Relaxed structures: Pnma MgB4(101) on P42/mnm TiO2(100)

1 cell of MgB4(101) on 3 of TiO2(100), with [010] along [010]; the film is strained by +4.8% and −3.5% in the plane and +0.5% along its normal. The learned potential PET-MAD placed the film on the substrate, for up to three pairs of terminations. DFT then relaxed up to 6 Å on each side of the interface, with the rest of the substrate held and the rest of the film rigid, and the same atoms of each slab alone.

The interface (80 B, 20 Mg, 48 O and 24 Ti atoms), relaxed in r2SCAN+rVV10:
172
Lattice="0 4.5875 0 -8.8722 0 0 0 0 56" pbc="T T F"
O -5.917 1.715 7.553
O -2.959 1.715 7.553
O -0.002 1.715 7.553
Ti -7.397 2.211 8.527
Ti -4.44 2.211 8.527
Ti -1.482 2.211 8.527
O -8.87 3.413 9.309
O -5.912 3.413 9.309
O -2.955 3.413 9.309
O -7.392 1.005 9.896
O -4.435 1.005 9.896
O -1.478 1.005 9.896
Ti -5.925 4.555 10.769
Ti -2.967 4.555 10.769
Ti -0.01 4.555 10.769
O -7.394 3.74 11.664
O -4.437 3.74 11.664
O -1.479 3.74 11.664
O -5.914 1.45 12.178
O -2.957 1.45 12.178
O 0.001 1.45 12.178
Ti -7.394 2.294 13.083
Ti -4.436 2.294 13.083
Ti -1.479 2.294 13.083
O -5.915 3.192 13.981
O -2.957 3.192 13.981
O 0 3.192 13.981
O -7.394 0.898 14.479
O -4.436 0.898 14.479
O -1.479 0.898 14.479
Ti -5.915 0 15.376
Ti -2.957 0 15.376
Ti 0 0 15.376
O -7.394 3.689 16.274
O -4.436 3.689 16.274
O -1.479 3.689 16.274
O -5.915 1.396 16.772
O -2.957 1.396 16.772
O 0 1.396 16.772
Ti -7.394 2.294 17.67
Ti -4.436 2.294 17.67
Ti -1.479 2.294 17.67
O -5.915 3.192 18.568
O -2.957 3.192 18.568
O 0 3.192 18.568
O -7.394 0.898 19.066
O -4.436 0.898 19.066
O -1.479 0.898 19.066
Ti -5.915 0 19.964
Ti -2.957 0 19.964
Ti 0 0 19.964
O -7.391 3.688 20.896
O -4.436 3.686 20.882
O -1.473 3.675 20.901
O -5.919 1.379 21.405
O -2.927 1.355 21.438
O -0.01 1.37 21.423
Ti -7.402 2.303 22.231
Ti -4.428 2.293 22.187
Ti -1.455 2.316 22.25
O -8.839 3.27 23.249
O -5.901 3.27 23.241
O -2.978 3.27 23.181
O -4.437 1.053 23.727
O -7.408 1.026 23.772
O -1.43 1.076 23.914
Ti -2.911 0.004 24.398
Ti -5.934 0.063 24.391
Ti -0.002 4.454 24.606
O -1.548 3.763 25.527
O -7.324 4.074 25.673
O -4.289 4.3 25.735
Mg -2.228 2.73 27.093
B -4.49 4.5 27.176
Mg -6.685 4.046 27.506
B -4.35 1.354 28.089
B -4.376 3.101 28.146
B -8.136 2.233 28.388
B -1.595 4.549 28.458
B -3.283 4.525 28.552
B -0.68 1.361 28.685
B -0.665 3.143 28.754
B -7.913 0.796 29.316
B -5.247 2.222 29.438
B -7.933 3.662 29.396
B -6.927 2.223 29.556
B -4.174 0.826 29.832
B -4.186 3.632 29.853
B -0.517 4.546 29.921
Mg -2.025 2.184 30.448
Mg -6.185 0.017 30.763
B -4.232 2.231 30.898
B -1.077 4.547 31.561
Mg -7.958 2.301 31.662
Mg -3.33 4.501 31.947
B -1.101 1.366 32.572
B -4.808 2.24 32.551
B -1.118 3.133 32.575
B -7.235 4.541 32.88
B -0.035 4.553 33.019
B -6.278 1.359 33.128
B -6.285 3.129 33.137
B -4.697 0.836 33.735
B -4.689 3.65 33.731
B -2.063 2.23 33.851
B -3.737 2.24 33.987
B -0.997 0.835 34.295
B -0.982 3.652 34.294
B -6.165 4.542 34.317
Mg -7.704 2.219 34.859
Mg -3.02 4.526 35.226
B -1.075 2.24 35.332
B -6.758 4.547 35.955
Mg -4.823 2.262 36.052
Mg -0.134 4.556 36.424
B -6.837 1.366 36.988
B -1.671 2.24 36.967
B -6.853 3.133 36.991
B -4.098 4.541 37.296
B -5.771 4.553 37.435
B -3.142 1.359 37.544
B -3.148 3.129 37.553
B -1.552 3.65 38.147
B -1.56 0.836 38.151
B -7.799 2.23 38.267
B -0.601 2.24 38.403
B -6.732 0.835 38.711
B -6.717 3.652 38.71
B -3.028 4.542 38.733
Mg -4.567 2.219 39.276
Mg -8.755 4.526 39.642
B -6.81 2.24 39.748
B -3.622 4.547 40.37
Mg -1.687 2.262 40.468
Mg -5.87 4.556 40.84
B -3.7 1.366 41.404
B -7.407 2.24 41.383
B -3.716 3.133 41.407
B -0.962 4.541 41.712
B -2.634 4.553 41.851
B -0.005 1.359 41.96
B -0.012 3.129 41.969
B -7.296 0.836 42.567
B -7.287 3.65 42.563
B -4.662 2.23 42.683
B -6.336 2.24 42.819
B -3.596 0.835 43.127
B -3.58 3.652 43.127
B -8.764 4.542 43.149
Mg -1.431 2.219 43.692
Mg -5.617 4.533 44.048
B -3.645 2.245 44.173
B -0.474 4.54 44.788
Mg -7.36 2.248 44.93
Mg -2.736 4.523 45.21
B -0.533 1.362 45.819
B -4.152 2.245 45.846
B -0.533 3.129 45.819
B -6.616 4.542 46.141
B -8.296 4.54 46.211
B -5.642 1.359 46.386
B -5.639 3.135 46.379
B -4.065 0.842 47.066
B -4.067 3.644 47.071
B -1.389 2.246 47.165
B -3.089 2.245 47.386
B -0.288 0.81 47.562
B -0.287 3.681 47.562
B -5.545 4.542 47.565
B -8.768 2.244 48.228
Mg -2.369 4.534 48.287
Mg -6.474 2.274 48.431

The strained slab of Pnma MgB4(101) alone (80 B and 20 Mg atoms), relaxed in r2SCAN+rVV10:
100
Lattice="0 4.5875 0 -8.8722 0 0 0 0 34.56" pbc="T T F"
Mg -7.048 4.239 6.6
Mg -2.226 2.226 6.783
B -4.742 4.539 6.936
B -7.968 2.225 7.512
B -4.338 1.391 7.582
B -4.341 3.092 7.588
B -1.564 4.517 7.706
B -3.269 4.528 7.983
B -0.585 1.335 8.058
B -0.594 3.11 8.073
B -7.879 0.812 8.667
B -7.9 3.62 8.727
B -5.24 2.238 8.878
B -6.934 2.22 8.969
B -0.524 4.527 9.244
B -4.122 0.834 9.308
B -4.13 3.648 9.312
Mg -1.911 2.228 9.885
Mg -6.211 4.561 10.119
B -4.172 2.24 10.324
B -1.04 4.54 10.93
Mg -7.914 2.271 11.06
Mg -3.273 4.532 11.399
B -4.771 2.238 11.95
B -1.064 1.364 11.971
B -1.08 3.131 11.974
B -7.197 4.539 12.278
B -8.87 4.551 12.417
B -6.241 1.357 12.526
B -6.248 3.127 12.536
B -4.659 0.833 13.134
B -4.651 3.648 13.13
B -2.026 2.228 13.25
B -3.7 2.238 13.385
B -0.959 0.833 13.694
B -0.944 3.65 13.693
B -6.127 4.54 13.716
Mg -7.667 2.217 14.258
Mg -2.982 4.524 14.624
B -1.037 2.238 14.73
B -6.721 4.545 15.353
Mg -4.786 2.26 15.451
Mg -0.097 4.554 15.822
B -6.799 1.364 16.387
B -1.634 2.238 16.366
B -6.816 3.131 16.39
B -4.061 4.539 16.694
B -5.733 4.551 16.833
B -3.104 1.357 16.942
B -3.111 3.127 16.952
B -1.523 0.833 17.55
B -1.514 3.648 17.546
B -7.761 2.228 17.666
B -0.563 2.238 17.801
B -6.695 0.833 18.11
B -6.68 3.65 18.109
B -2.991 4.54 18.132
Mg -4.53 2.217 18.674
Mg -8.718 4.524 19.041
B -6.773 2.238 19.146
B -3.584 4.545 19.769
Mg -1.649 2.26 19.867
Mg -5.832 4.554 20.238
B -3.663 1.364 20.803
B -7.369 2.238 20.782
B -3.679 3.131 20.806
B -0.924 4.539 21.11
B -2.596 4.551 21.249
B -8.84 1.357 21.358
B -8.847 3.127 21.368
B -7.258 0.833 21.966
B -7.25 3.648 21.962
B -4.625 2.228 22.082
B -6.298 2.238 22.217
B -3.558 0.833 22.526
B -3.543 3.65 22.525
B -8.726 4.54 22.548
Mg -1.393 2.217 23.09
Mg -5.58 4.531 23.446
B -3.608 2.243 23.572
B -0.437 4.538 24.187
Mg -7.323 2.246 24.329
Mg -2.698 4.521 24.609
B -0.496 1.36 25.218
B -4.114 2.243 25.244
B -0.496 3.127 25.218
B -6.578 4.54 25.54
B -8.259 4.538 25.609
B -5.604 1.357 25.785
B -5.601 3.133 25.778
B -4.028 0.84 26.465
B -4.029 3.642 26.47
B -1.351 2.244 26.563
B -3.052 2.243 26.785
B -0.251 0.808 26.961
B -0.249 3.679 26.96
B -5.507 4.54 26.963
B -8.73 2.243 27.627
Mg -2.331 4.532 27.686
Mg -6.437 2.272 27.83
